Relaxed structures from a DFT study of these cases:
- a Ga dangling bond (backed by two As and one O) with added H near the interface of Al2O3 on cation-terminated In0.5Ga0.5As(001)
- a Ga dangling bond (backed by two As and one O) near the interface of Al2O3 on cation-terminated In0.5Ga0.5As(001)

They can include metastable forms and reference structures, such as a clean host or a free molecule. Learned potentials proposed many of the starting structures, and made any amorphous part.

A periodic cell (Al58As48Ga28H3In28O98, charge +1), relaxed in r2SCAN:
263
Lattice="11.849 0 0 0 11.7451 0 0.4268 0.5867 31.418" pbc="T T T"
In 0.485 0.117 0.04
In 6.563 5.632 0.003
Ga 9.131 3.135 0.086
O 7.898 10.597 0.13
Ga 2.685 3.309 0.221
In 11.46 6.615 0.268
In 6.155 0.067 0.445
Ga 9.002 9.282 0.841
Ga 2.938 9.177 0.853
As 4.412 4.754 1.497
As 7.689 1.811 1.64
As 10.289 4.719 1.656
As 7.568 7.469 1.742
As 1.71 1.667 1.816
As 1.574 7.483 1.836
As 10.58 10.786 1.879
As 4.453 10.633 2.006
In 5.979 3.289 3.028
In 0.089 3.229 3.095
Ga 9.049 0.368 3.208
Ga 3.146 6.098 3.167
Ga 8.922 6.081 3.236
In 6.035 8.966 3.27
In 0.117 9.136 3.319
Ga 3.037 0.357 3.38
As 1.737 4.64 4.614
As 7.678 10.538 4.616
As 4.549 1.792 4.663
As 10.324 1.871 4.695
As 7.542 4.646 4.684
As 4.361 7.608 4.725
As 10.34 7.574 4.675
As 1.711 10.585 4.816
In 6.082 0.238 6.12
In 11.836 0.313 6.148
Ga 3.181 3.257 6.061
In 0.164 6.143 6.099
Ga 8.994 9.073 6.122
Ga 8.912 3.221 6.168
In 6.002 6.155 6.161
Ga 3.058 9.091 6.222
As 1.912 1.614 7.468
As 7.605 1.733 7.649
As 4.422 4.682 7.645
As 10.302 4.745 7.566
As 1.678 7.62 7.646
As 7.605 7.645 7.612
As 4.488 10.529 7.634
As 10.319 10.541 7.635
H 1.366 2.662 8.44
Ga 3.154 0.21 9.13
Ga 8.942 0.243 9.093
In 6.02 3.218 9.119
Ga 3.047 6.154 9.076
Ga 8.961 6.2 9.078
In 6.024 9.059 9.142
In 11.916 9.08 9.111
In 11.572 3.492 9.418
As 1.678 10.557 10.549
As 4.423 1.754 10.584
As 1.679 4.737 10.598
As 7.631 4.711 10.56
As 4.418 7.562 10.582
As 10.343 7.598 10.591
As 7.612 10.54 10.599
As 10.282 1.652 10.656
Ga 3.029 3.218 12.027
Ga 3.015 9.044 11.982
In 11.975 0.241 12.119
In 6.053 0.311 12.061
Ga 8.953 3.244 12.068
In 6.052 6.148 12.097
In 11.937 6.186 12.145
Ga 8.967 9.05 12.051
As 4.397 10.509 13.37
As 1.657 1.834 13.514
As 7.614 1.822 13.533
As 4.412 4.661 13.496
As 10.321 10.489 13.516
As 10.359 4.649 13.57
As 7.656 7.599 13.59
As 1.68 7.676 13.581
Ga 3.083 0.279 14.764
Ga 9.003 0.304 14.912
In 5.994 9.152 14.917
In 5.954 3.211 15.048
Ga 3.061 6.133 14.952
In 11.93 3.234 15.146
Ga 9.018 6.082 15.089
In 11.806 9.007 15.107
As 1.617 10.718 16.22
As 4.501 1.469 16.35
As 7.469 10.781 16.316
As 4.508 7.572 16.392
As 10.378 1.585 16.517
As 7.648 4.557 16.541
As 1.78 4.727 16.503
As 10.384 7.442 16.704
Ga 2.914 9.07 17.418
Ga 8.77 9.131 17.509
Ga 3.082 2.919 17.639
In 6.429 6.462 17.811
In 0.444 0.49 18.042
Ga 8.888 2.832 18.019
O 1.534 8.025 18.15
In 6.1 0.405 18.306
In 0.521 6.204 18.335
O 7.387 8.185 18.395
O 1.63 2.139 18.586
O 7.871 1.505 18.931
O 4.357 3.345 18.939
H 9.658 3.731 19.02
O 2.833 10.04 19.09
O 8.767 10.187 19.124
O 3.387 6.035 19.508
O 4.348 0.717 19.598
Al 1.373 9.005 19.593
O 5.751 10.274 19.674
O 0.756 4.635 19.773
Al 4.599 4.851 19.788
O 6.089 5.845 19.795
Al 7.244 9.317 19.771
O 11.519 9.347 19.83
O 11.691 11.773 19.968
Al 1.177 2.965 20.079
Al 10.217 10.658 20.135
Al 4.062 10.803 20.151
O 11.823 6.969 20.47
Al 4.404 2.258 20.581
Al 8.046 1.484 20.756
O 11.49 2.513 20.816
O 6.305 2.212 20.898
O 2.295 8.331 20.946
Al 3.13 6.825 20.998
O 9.608 0.502 21.12
O 2.632 2.939 21.088
O 7.226 8.225 21.199
Al 0.495 5.524 21.26
Al 11.036 8.352 21.337
O 4.785 4.034 21.372
Al 6.233 6.726 21.366
O 9.62 9.552 21.413
O 8.598 3.108 21.501
Al 11.455 0.863 21.648
O 3.227 10.624 21.8
Al 10.327 3.297 21.944
Al 6.742 3.698 21.911
O 7.376 11.93 21.92
O 2.161 5.671 21.996
O 4.584 6.938 21.986
O 4.338 1.204 22.171
O 10.994 4.918 22.238
O 1.286 0.931 22.388
Al 3.105 4.086 22.438
O 6.962 5.447 22.359
O 9.931 7.4 22.469
Al 8.529 8.562 22.499
O 0.372 9.061 22.519
Al 2.19 9.254 22.471
Al 6.018 1.094 22.613
Al 9.011 11.499 22.812
Al 2.908 12.109 22.821
O 10.893 11.449 23.038
O 11.046 2.315 23.241
O 6.551 2.703 23.36
Al 10.313 6.04 23.494
O 1.64 3.752 23.606
O 2.916 8.103 23.634
O 4.196 4.752 23.697
O 8.584 9.97 23.674
Al 1.084 2.064 23.794
Al 3.842 6.562 23.805
O 7.639 7.691 23.832
Al 11.84 10.229 23.818
O 8.863 1.177 23.952
Al 7.305 5.993 24.047
O 1.827 10.338 24.068
O 8.985 5.179 24.238
O 6.199 0.465 24.378
O 2.834 1.29 24.359
O 11.793 6.366 24.438
Al 7.357 1.785 24.609
Al 1.221 5.111 24.729
O 5.321 6.807 24.732
Al 10.348 1.673 24.893
Al 8.208 8.94 25.098
Al 2.438 8.985 25.098
O 12.127 1.451 25.233
Al 5.076 4.645 25.241
O 11.055 9.553 25.237
O 6.836 4.783 25.251
O 2.67 5.942 25.255
O 6.387 9.543 25.392
O 9.507 7.561 25.552
Al 8.572 4.139 25.706
Al 11.44 7.77 25.704
O 10.271 3.352 25.776
Al 6.108 11.222 25.85
Al 3.729 1.458 25.882
Al 5.431 8.156 25.891
O 4.665 3.02 25.966
O 7.86 2.52 26.08
O 1.281 8.314 26.215
O 3.764 8.755 26.218
O 9.782 0.493 26.268
O 1.071 4.302 26.309
O 4.603 11.797 26.543
O 8.623 9.694 26.699
Al 10.317 10.501 26.697
Al 0.774 1.045 26.84
O 4.571 5.353 26.907
Al 2.657 5.102 27.02
O 2.429 1.486 27.123
Al 11.452 3.663 27.083
Al 9.41 6.645 27.053
O 11.174 6.564 27.05
O 6.604 7.469 27.082
O 12.128 11.171 27.061
O 6.977 12.044 27.203
O 8.765 5.031 27.255
Al 8.492 1.263 27.36
Al 2.632 8.091 27.596
Al 4.897 3.656 27.736
O 11.586 2.069 27.871
O 1.954 6.447 27.986
Al 7.659 8.828 28.034
Al 5.634 6.325 28.124
O 3.141 3.805 28.212
O 10.849 9.446 28.212
Al 5.444 12.096 28.349
Al 12.142 6.202 28.446
O 4.197 7.555 28.409
O 6.087 9.709 28.446
O 4.951 2.085 28.471
O 8.862 2.65 28.547
O 6.31 4.604 28.477
O 8.893 7.453 28.468
Al 12.236 10.414 28.619
Al 8.056 4.206 28.716
O 11.777 4.492 28.684
O 1.984 9.519 28.691
Al 3.117 1.948 28.753
O 9.258 12.032 28.811
O 3.741 11.897 29.147
Al 10.562 1.424 29.214
Al 5.22 8.561 29.43
Al 10.019 8.467 29.458
O 8.461 9.486 29.53
O 6.216 7.11 29.744
O 11.462 7.177 29.681
O 11.765 11.775 29.715
Al 3.048 10.468 29.759
Al 8.096 11.146 29.783
O 6.544 12.022 29.83
O 1.76 2.132 29.922
Al 0.668 3.533 30.009
O 8.361 4.744 30.432
O 10.923 2.676 30.571
O 4.204 9.376 30.587
H 4.172 3.255 30.691
O 1.511 4.649 31.067
O 10.487 8.812 31.182
O 2.16 10.779 31.247

A periodic cell (Al58As48Ga28H3In28O98, charge +1), relaxed in r2SCAN:
263
Lattice="11.849 0 0 0 11.7451 0 0.4268 0.5867 31.418" pbc="T T T"
In 0.475 0.107 0.039
In 6.553 5.616 0.004
Ga 9.12 3.126 0.092
O 7.887 10.587 0.125
Ga 2.675 3.289 0.218
In 11.452 6.595 0.262
In 6.146 0.059 0.44
Ga 8.99 9.27 0.833
Ga 2.927 9.162 0.851
As 4.404 4.724 1.494
As 7.667 1.803 1.647
As 10.277 4.707 1.658
As 7.557 7.457 1.736
As 1.697 1.653 1.815
As 1.567 7.457 1.821
As 10.565 10.774 1.873
As 4.444 10.623 1.998
In 0.075 3.213 3.097
In 5.954 3.271 3.055
Ga 9.034 0.357 3.203
Ga 3.127 6.058 3.156
Ga 8.906 6.069 3.235
In 6.024 8.956 3.26
In 0.093 9.102 3.294
Ga 3.021 0.333 3.375
As 1.71 4.626 4.623
As 7.658 10.53 4.615
As 4.485 1.792 4.687
As 10.319 1.843 4.689
As 7.545 4.624 4.69
As 4.364 7.562 4.695
As 10.317 7.566 4.672
As 1.7 10.532 4.778
In 6.065 0.261 6.093
In 11.874 0.293 6.112
Ga 3.084 3.212 6.118
In 0.115 6.114 6.103
Ga 8.977 9.069 6.122
Ga 8.951 3.229 6.175
In 6.003 6.136 6.159
Ga 3.035 9.019 6.164
As 7.62 1.717 7.632
As 1.656 1.77 7.586
As 4.396 4.673 7.63
As 10.354 4.681 7.621
As 1.67 7.585 7.636
As 7.607 7.627 7.618
As 4.472 10.482 7.561
As 10.322 10.544 7.608
Ga 2.772 11.711 8.767
In 6.096 3.291 9.046
Ga 8.985 0.259 9.099
In 11.92 3.209 9.133
Ga 3.046 6.135 9.094
Ga 9.008 6.176 9.071
In 11.887 9.047 9.076
In 6.02 9.059 9.138
H 3.745 1.114 10.008
As 10.334 1.727 10.584
As 1.667 4.717 10.574
As 7.659 4.738 10.568
As 4.426 7.562 10.574
As 10.343 7.596 10.596
As 1.633 10.528 10.563
As 7.626 10.545 10.575
As 4.664 2.027 10.849
Ga 9.012 3.26 12.031
Ga 3.035 9.031 11.975
Ga 8.978 9.065 12.046
In 6.154 0.274 12.146
In 11.936 0.299 12.087
Ga 3.011 3.365 12.125
In 6.073 6.174 12.097
In 11.951 6.166 12.109
As 4.396 10.521 13.364
As 1.665 1.847 13.504
As 7.684 1.858 13.55
As 10.336 10.511 13.509
As 4.447 4.736 13.565
As 10.377 4.666 13.569
As 7.672 7.621 13.594
As 1.679 7.677 13.565
Ga 3.09 0.301 14.763
Ga 9.038 0.321 14.93
In 6 9.167 14.919
Ga 3.07 6.189 14.989
In 5.989 3.223 15.059
In 11.942 3.244 15.144
Ga 9.038 6.1 15.088
In 11.819 9.02 15.091
As 1.625 10.733 16.213
As 4.515 1.485 16.346
As 7.48 10.799 16.313
As 4.521 7.61 16.42
As 10.402 1.601 16.534
As 7.674 4.574 16.549
As 1.789 4.743 16.505
As 10.4 7.464 16.701
Ga 2.917 9.099 17.428
Ga 8.777 9.146 17.509
Ga 3.091 2.934 17.637
In 6.444 6.471 17.816
In 0.46 0.496 18.05
Ga 8.903 2.843 18.03
O 1.542 8.041 18.152
In 6.108 0.414 18.307
In 0.532 6.216 18.338
O 7.399 8.196 18.396
O 1.643 2.149 18.585
O 7.88 1.514 18.931
O 4.366 3.356 18.937
H 9.669 3.742 19.034
O 2.825 10.064 19.098
O 8.771 10.2 19.125
O 3.389 6.041 19.51
O 4.354 0.726 19.595
Al 1.374 9.016 19.599
O 5.753 10.281 19.673
O 0.761 4.642 19.774
Al 4.603 4.86 19.789
O 6.093 5.855 19.796
Al 7.249 9.327 19.772
O 11.517 9.351 19.83
O 11.701 11.776 19.972
Al 1.183 2.972 20.078
Al 10.221 10.665 20.137
Al 4.066 10.815 20.155
O 11.829 6.976 20.472
Al 4.41 2.267 20.58
Al 8.052 1.489 20.756
O 11.497 2.518 20.814
O 6.311 2.216 20.895
O 2.301 8.34 20.946
Al 3.133 6.832 21
O 9.614 0.507 21.119
O 2.637 2.945 21.087
O 7.228 8.232 21.198
Al 0.498 5.529 21.261
Al 11.037 8.357 21.337
O 4.791 4.04 21.371
Al 6.236 6.733 21.369
O 9.62 9.56 21.414
O 8.603 3.112 21.501
Al 11.459 0.869 21.651
O 3.233 10.63 21.805
Al 10.331 3.301 21.943
Al 6.746 3.701 21.91
O 7.38 11.931 21.915
O 2.164 5.677 21.998
O 4.587 6.943 21.988
O 4.342 1.209 22.167
O 10.997 4.922 22.236
O 1.291 0.935 22.388
Al 3.107 4.09 22.438
O 6.966 5.45 22.357
O 9.932 7.403 22.467
Al 8.529 8.565 22.499
O 0.374 9.066 22.517
Al 2.193 9.26 22.474
Al 6.022 1.095 22.609
Al 9.014 11.498 22.811
Al 2.913 12.117 22.821
O 10.896 11.451 23.039
O 11.049 2.315 23.238
O 6.555 2.704 23.358
Al 10.315 6.043 23.493
O 1.64 3.755 23.604
O 2.916 8.105 23.636
O 4.197 4.754 23.696
O 8.582 9.971 23.675
Al 1.087 2.066 23.796
Al 3.841 6.563 23.806
O 7.638 7.691 23.829
Al 11.841 10.23 23.82
O 8.864 1.177 23.948
Al 7.312 5.991 24.045
O 1.826 10.338 24.071
O 8.988 5.177 24.236
O 6.2 0.463 24.372
O 2.837 1.296 24.358
O 11.794 6.367 24.436
Al 7.358 1.783 24.607
Al 1.22 5.112 24.73
O 5.317 6.805 24.737
Al 10.349 1.67 24.89
Al 8.206 8.938 25.098
Al 2.436 8.986 25.101
O 12.128 1.449 25.231
Al 5.077 4.652 25.241
O 6.838 4.784 25.249
O 11.053 9.55 25.235
O 2.669 5.941 25.255
O 6.385 9.54 25.391
O 9.505 7.557 25.549
Al 8.573 4.135 25.704
Al 11.439 7.769 25.704
O 10.271 3.348 25.772
Al 6.105 11.22 25.844
Al 3.729 1.461 25.883
Al 5.428 8.155 25.895
O 4.666 3.023 25.964
O 7.859 2.518 26.078
O 1.279 8.312 26.216
O 3.762 8.755 26.221
O 1.07 4.3 26.308
O 9.781 12.234 26.264
O 4.601 11.796 26.538
O 8.622 9.691 26.698
Al 10.315 10.498 26.696
Al 0.772 1.042 26.84
O 4.57 5.352 26.909
Al 2.656 5.099 27.021
O 11.173 6.559 27.046
O 2.427 1.485 27.122
Al 11.45 3.658 27.081
Al 9.409 6.64 27.051
O 6.603 7.465 27.083
O 12.126 11.168 27.06
O 6.974 12.041 27.198
O 8.766 5.025 27.254
Al 8.489 1.258 27.357
Al 2.631 8.089 27.598
Al 4.895 3.654 27.734
O 11.582 2.064 27.868
O 1.952 6.444 27.985
Al 7.659 8.822 28.033
Al 5.633 6.321 28.126
O 3.14 3.803 28.212
O 10.848 9.44 28.209
Al 5.44 12.093 28.345
Al 12.14 6.196 28.442
O 4.196 7.552 28.409
O 6.088 9.703 28.448
O 4.947 2.082 28.466
O 8.862 2.643 28.544
O 6.31 4.599 28.475
O 8.891 7.447 28.465
Al 12.233 10.41 28.618
Al 8.055 4.199 28.714
O 11.773 4.487 28.682
O 1.981 9.516 28.69
Al 3.114 1.946 28.754
O 9.253 12.024 28.806
O 3.738 11.894 29.145
Al 10.554 1.42 29.21
Al 5.219 8.557 29.431
Al 10.018 8.46 29.455
O 8.461 9.48 29.528
O 6.211 7.103 29.746
O 11.459 7.171 29.676
O 11.758 11.77 29.713
Al 3.046 10.465 29.759
Al 8.09 11.139 29.777
O 6.54 12.02 29.824
O 1.751 2.126 29.918
Al 0.658 3.525 30.009
O 8.354 4.733 30.433
O 10.914 2.669 30.571
O 4.2 9.372 30.586
H 4.157 3.23 30.684
O 1.504 4.638 31.067
O 10.481 8.798 31.18
O 2.154 10.771 31.246

A periodic cell (Al58As48Ga28H3In28O98, net moment 1 μB), relaxed in r2SCAN:
263
Lattice="11.849 0 0 0 11.7451 0 0.4268 0.5867 31.418" pbc="T T T"
In 0.473 0.113 0.037
Ga 9.159 3.122 0.073
O 7.917 10.609 0.118
Ga 2.692 3.375 0.289
In 11.433 6.607 0.288
In 6.169 0.07 0.436
Ga 2.926 9.168 0.864
Ga 8.986 9.277 0.875
As 4.327 4.877 1.535
As 7.653 1.851 1.642
As 10.258 4.722 1.676
As 1.686 1.678 1.812
As 7.506 7.518 1.752
As 1.525 7.503 1.858
As 10.551 10.815 1.883
As 4.439 10.656 1.994
In 5.905 3.36 2.989
In 0.081 3.25 3.103
Ga 9.001 0.393 3.207
Ga 3.038 6.087 3.227
Ga 8.869 6.13 3.221
In 6.024 9.013 3.288
In 0.074 9.162 3.318
Ga 3.014 0.372 3.374
As 4.476 1.852 4.677
As 10.328 1.863 4.682
As 1.66 4.65 4.705
As 7.519 4.658 4.672
As 4.318 7.642 4.716
As 10.295 7.61 4.685
As 7.633 10.589 4.663
As 1.702 10.575 4.799
In 5.996 0.289 6.108
In 11.892 0.34 6.139
Ga 3.051 3.212 6.147
Ga 8.959 3.266 6.128
In 5.979 6.2 6.116
In 11.921 6.162 6.136
Ga 8.958 9.107 6.133
Ga 3.034 9.1 6.23
As 7.657 1.707 7.594
As 1.667 1.777 7.638
As 4.387 4.721 7.63
As 10.308 4.719 7.636
As 7.586 7.654 7.624
As 10.326 10.572 7.615
As 1.663 7.611 7.66
As 4.415 10.589 7.65
In 6.355 3.533 8.835
Ga 2.936 0.218 9.066
Ga 9.009 0.28 9.114
In 11.911 3.247 9.096
Ga 3.042 6.176 9.125
Ga 8.99 6.223 9.087
In 5.997 9.111 9.107
In 11.892 9.087 9.085
H 4.726 2.634 9.731
As 10.35 1.755 10.592
As 1.643 4.736 10.576
As 4.412 7.622 10.586
As 10.334 7.634 10.601
As 1.607 10.546 10.584
As 7.623 10.562 10.565
As 4.183 1.616 10.736
As 7.67 4.793 10.651
Ga 9.023 3.252 12.047
Ga 2.993 9.071 11.989
In 6.12 0.332 12.053
In 11.907 0.276 12.103
Ga 2.916 3.289 12.097
In 5.996 6.198 12.115
In 11.93 6.187 12.106
Ga 8.946 9.073 12.051
As 4.391 10.565 13.346
As 7.639 1.868 13.525
As 4.387 4.682 13.518
As 10.292 10.51 13.528
As 1.595 1.839 13.551
As 10.361 4.684 13.581
As 7.635 7.623 13.598
As 1.661 7.683 13.575
Ga 3.068 0.306 14.767
Ga 8.987 0.326 14.922
In 5.973 9.191 14.904
In 5.953 3.231 15.04
Ga 3.04 6.161 14.962
Ga 9.005 6.105 15.089
In 11.796 9.02 15.092
In 11.905 3.262 15.171
As 1.608 10.728 16.217
As 4.504 1.486 16.343
As 7.458 10.795 16.324
As 4.5 7.601 16.385
As 10.364 1.602 16.533
As 7.64 4.573 16.543
As 1.775 4.742 16.517
As 10.38 7.46 16.703
Ga 2.904 9.084 17.415
Ga 8.765 9.141 17.508
Ga 3.083 2.93 17.636
In 6.414 6.479 17.806
In 0.439 0.498 18.042
Ga 8.88 2.85 18.027
O 1.535 8.029 18.154
In 6.101 0.412 18.303
In 0.51 6.213 18.341
O 7.385 8.193 18.395
O 1.637 2.14 18.582
O 7.876 1.507 18.93
O 4.363 3.344 18.937
H 9.64 3.757 19.029
O 2.832 10.046 19.093
O 8.772 10.188 19.128
O 3.399 6.032 19.508
O 4.349 0.714 19.59
Al 1.38 9.007 19.598
O 5.752 10.27 19.681
O 0.765 4.633 19.774
Al 4.609 4.848 19.788
O 6.097 5.845 19.79
Al 7.248 9.32 19.776
O 11.524 9.341 19.836
O 11.702 11.766 19.968
Al 1.184 2.963 20.077
Al 10.225 10.655 20.137
Al 4.067 10.801 20.151
O 11.827 6.962 20.472
Al 4.41 2.254 20.577
Al 8.055 1.474 20.753
O 11.496 2.507 20.805
O 6.312 2.201 20.891
O 2.303 8.324 20.945
Al 3.139 6.819 21
O 9.618 0.494 21.117
O 2.64 2.933 21.085
O 7.234 8.218 21.197
Al 0.503 5.518 21.262
Al 11.043 8.347 21.34
O 4.795 4.025 21.369
Al 6.241 6.719 21.365
O 9.624 9.549 21.415
O 8.606 3.097 21.498
Al 11.463 0.861 21.654
O 3.237 10.612 21.801
Al 10.335 3.29 21.94
Al 6.749 3.685 21.908
O 7.383 11.911 21.903
O 2.17 5.664 21.994
O 4.594 6.93 21.985
O 4.346 1.189 22.159
O 11.004 4.909 22.237
O 1.3 0.92 22.38
Al 3.113 4.078 22.438
O 6.968 5.435 22.351
O 9.941 7.391 22.465
Al 8.536 8.549 22.498
O 0.381 9.05 22.52
Al 2.199 9.243 22.475
Al 6.026 1.074 22.601
Al 9.02 11.476 22.804
Al 2.919 12.097 22.818
O 10.903 11.431 23.034
O 11.06 2.289 23.221
O 6.558 2.682 23.351
Al 10.322 6.034 23.498
O 1.648 3.74 23.601
O 2.925 8.089 23.634
O 4.207 4.738 23.695
O 8.589 9.953 23.674
Al 1.103 2.048 23.793
Al 3.85 6.547 23.814
O 7.65 7.671 23.824
Al 11.849 10.215 23.825
O 8.872 1.161 23.931
Al 7.311 5.975 24.042
O 1.837 10.324 24.068
O 8.993 5.155 24.213
O 2.849 1.283 24.349
O 11.807 6.349 24.436
O 6.209 12.183 24.357
Al 7.365 1.76 24.597
Al 1.233 5.095 24.734
O 5.334 6.79 24.731
Al 10.363 1.642 24.878
Al 8.215 8.915 25.099
Al 2.449 8.972 25.102
O 12.142 1.412 25.215
Al 5.089 4.626 25.242
O 6.849 4.757 25.235
O 11.063 9.528 25.235
O 2.683 5.927 25.254
O 6.393 9.516 25.381
O 9.523 7.529 25.537
O 10.296 3.325 25.745
Al 8.595 4.11 25.677
Al 11.456 7.75 25.709
Al 6.11 11.195 25.832
Al 3.741 1.441 25.88
Al 5.438 8.134 25.902
O 4.684 2.997 25.956
O 7.879 2.494 26.06
O 1.293 8.295 26.213
O 3.774 8.738 26.216
O 9.794 12.199 26.235
O 1.086 4.278 26.305
O 4.606 11.769 26.519
O 8.63 9.663 26.696
Al 10.325 10.472 26.704
Al 0.786 1.016 26.831
O 4.59 5.33 26.907
Al 2.672 5.081 27.03
Al 9.427 6.624 27.05
O 2.44 1.464 27.113
Al 11.462 3.639 27.077
O 11.192 6.55 27.055
O 6.624 7.441 27.07
O 12.137 11.143 27.057
O 8.803 4.999 27.217
O 6.983 12.017 27.176
Al 8.51 1.213 27.331
Al 2.643 8.07 27.603
Al 4.921 3.629 27.733
O 11.597 2.041 27.846
O 1.958 6.426 27.986
Al 7.658 8.798 28.039
Al 5.666 6.297 28.131
O 3.164 3.78 28.204
O 10.853 9.423 28.216
Al 5.455 12.057 28.344
O 6.357 4.561 28.443
O 4.209 7.53 28.399
O 6.077 9.679 28.435
O 4.961 2.051 28.456
O 8.924 2.592 28.487
Al 12.147 6.182 28.463
O 8.903 7.433 28.457
Al 0.391 10.395 28.624
Al 3.129 1.924 28.75
Al 8.113 4.149 28.667
O 11.792 4.465 28.676
O 1.989 9.497 28.69
O 9.275 11.982 28.778
O 3.753 11.865 29.132
Al 10.557 1.412 29.19
Al 5.225 8.527 29.442
Al 10.015 8.448 29.469
O 8.453 9.462 29.527
O 6.232 7.083 29.73
O 11.465 7.167 29.689
O 11.767 11.759 29.705
Al 3.054 10.446 29.762
Al 8.115 11.127 29.782
O 6.562 12.002 29.813
O 1.768 2.107 29.903
Al 0.685 3.511 30.013
O 8.514 4.682 30.317
O 10.947 2.638 30.564
O 4.2 9.348 30.593
H 4.152 3.294 30.735
O 1.502 4.645 31.064
O 10.463 8.8 31.194
O 2.16 10.775 31.24
In 7.055 6.118 31.398
